Relaxed surfaces of Pd8In2Po (P4/mmm)

Miller indices refer to the conventional cell with roughly a = 4.0 Å, c = 11.7 Å. A slab's termination, or an adsorbate's site, needn't be the most stable one. Unless it was free, the lattice is the bulk crystal's, which may come from another functional.

A (001) slab (4 In, 16 Pd and 2 Po atoms), relaxed in RPBE:
22
Lattice="4.1284 4.1284 0 -4.1284 4.1284 0 0 0 26.198" pbc="T T F"
Po 0 4.128 7.411
Pd 0 2.005 9.131
Pd -2.123 4.128 9.131
Pd 2.123 4.128 9.131
Pd 0 6.252 9.131
Pd 0 0 11.13
In -2.064 2.064 11.078
In 2.064 2.064 11.078
Pd 0 4.128 11.11
Pd 0 2.064 13.099
Pd -2.064 4.128 13.099
Pd 2.064 4.128 13.099
Pd 0 6.193 13.099
Pd 0 0 15.088
In -2.064 2.064 15.12
In 2.064 2.064 15.12
Pd 0 4.128 15.068
Pd 0 2.123 17.067
Pd -2.005 4.128 17.067
Pd 2.005 4.128 17.067
Pd 0 6.133 17.067
Po 0 0 18.787

A (001) slab with C added as an adsorbate (1 C, 4 In, 16 Pd and 2 Po atoms), relaxed in RPBE with the first 17 atoms held:
23
Lattice="4.1284 4.1284 0 -4.1284 4.1284 0 0 0 26.198" pbc="T T F"
Po 0 4.128 6.161
Pd 0 2.005 7.881
Pd -2.123 4.128 7.881
Pd 2.123 4.128 7.881
Pd 0 6.252 7.881
In -2.064 2.064 9.828
In 2.064 2.064 9.828
Pd 0 0 9.88
Pd 0 4.128 9.86
Pd 0 2.064 11.849
Pd -2.064 4.128 11.849
Pd 2.064 4.128 11.849
Pd 0 6.193 11.849
Pd 0 0 13.838
Pd 0 4.128 13.818
In -2.064 2.064 13.87
In 2.064 2.064 13.87
Pd 0 2.103 15.918
Pd -2.025 4.128 15.918
C 0 4.128 15.866
Pd 2.025 4.128 15.918
Pd 0 6.154 15.918
Po 0 0 17.758

A (001) slab with CO added as an adsorbate (1 C, 4 In, 1 O, 16 Pd and 2 Po atoms), relaxed in RPBE with the first 17 atoms held:
24
Lattice="4.1284 4.1284 0 -4.1284 4.1284 0 0 0 26.198" pbc="T T F"
Po 0 4.128 6.161
Pd 0 2.005 7.881
Pd -2.123 4.128 7.881
Pd 2.123 4.128 7.881
Pd 0 6.252 7.881
In -2.064 2.064 9.828
In 2.064 2.064 9.828
Pd 0 0 9.88
Pd 0 4.128 9.86
Pd 0 2.064 11.849
Pd -2.064 4.128 11.849
Pd 2.064 4.128 11.849
Pd 0 6.193 11.849
Pd 0 0 13.838
Pd 0 4.128 13.818
In -2.064 2.064 13.87
In 2.064 2.064 13.87
Pd 0 2.149 15.871
Pd -1.979 4.128 15.871
Pd 1.979 4.128 15.871
Pd 0 6.108 15.871
C 0.001 4.128 16.966
Po 0 0 17.572
O 0.001 4.128 18.16

A (001) slab with CO added as an adsorbate (1 C, 4 In, 1 O, 16 Pd and 2 Po atoms), relaxed in RPBE with the first 17 atoms held:
24
Lattice="4.1284 4.1284 0 -4.1284 4.1284 0 0 0 26.198" pbc="T T F"
Po 0 4.128 6.161
Pd 0 2.005 7.881
Pd -2.123 4.128 7.881
Pd 2.123 4.128 7.881
Pd 0 6.252 7.881
In -2.064 2.064 9.828
In 2.064 2.064 9.828
Pd 0 0 9.88
Pd 0 4.128 9.86
Pd 0 2.064 11.849
Pd -2.064 4.128 11.849
Pd 2.064 4.128 11.849
Pd 0 6.193 11.849
Pd 0 0 13.838
Pd 0 4.128 13.818
In -2.064 2.064 13.87
In 2.064 2.064 13.87
Pd 1.995 4.123 15.804
Pd -0.006 6.123 15.804
Pd -0.014 2.121 15.927
Pd -2.007 4.114 15.927
C -0.514 3.614 17.245
Po 4.032 4.032 17.593
O -0.317 3.812 18.39
